Relaxed structures: P63/mmc La(0001) on I41/amd HfSiO4(100)

10 cells of La(0001) on 3 of HfSiO4(100), with [1-100] along [010]; the film is strained by +0.9% and −4.6% in the plane and +2.4% along its normal. The learned potential PET-MAD placed the film on the substrate, for up to three pairs of terminations. DFT then relaxed up to 6 Å on each side of the interface, with the rest of the substrate held and the rest of the film rigid, and the same atoms of each slab alone.

The strained slab of P63/mmc La(0001) alone (La40), relaxed in r2SCAN+rVV10:
40
Lattice="0 6.557 0 -17.8875 0 0 0 0 22.4" pbc="T T F"
La -16.1 0.904 6.612
La -12.506 0.883 6.588
La -9.006 0.885 6.574
La -5.42 0.889 6.625
La -1.842 0.928 6.587
La -14.387 4.171 6.588
La -10.772 4.211 6.614
La -7.151 4.182 6.588
La -3.591 4.166 6.603
La -0.027 4.151 6.583
La -16.151 2.707 9.422
La -12.571 2.685 9.371
La -8.964 2.691 9.371
La -5.377 2.704 9.404
La -1.808 2.714 9.419
La -14.297 5.964 9.385
La -7.238 5.973 9.394
La -3.585 5.971 9.394
La -0.038 5.976 9.362
La -10.747 6.008 9.458
La -16.123 1.478 12.721
La -12.545 1.478 12.721
La -8.968 1.478 12.721
La -5.39 1.478 12.721
La -1.813 1.478 12.721
La -14.334 4.756 12.721
La -10.757 4.756 12.721
La -7.179 4.756 12.721
La -3.602 4.756 12.721
La -0.024 4.756 12.721
La -14.343 0.398 15.541
La -10.766 0.398 15.541
La -7.188 0.398 15.541
La -3.611 0.398 15.541
La -0.033 0.398 15.541
La -16.132 3.676 15.541
La -12.555 3.676 15.541
La -8.977 3.676 15.541
La -5.4 3.676 15.541
La -1.822 3.676 15.541
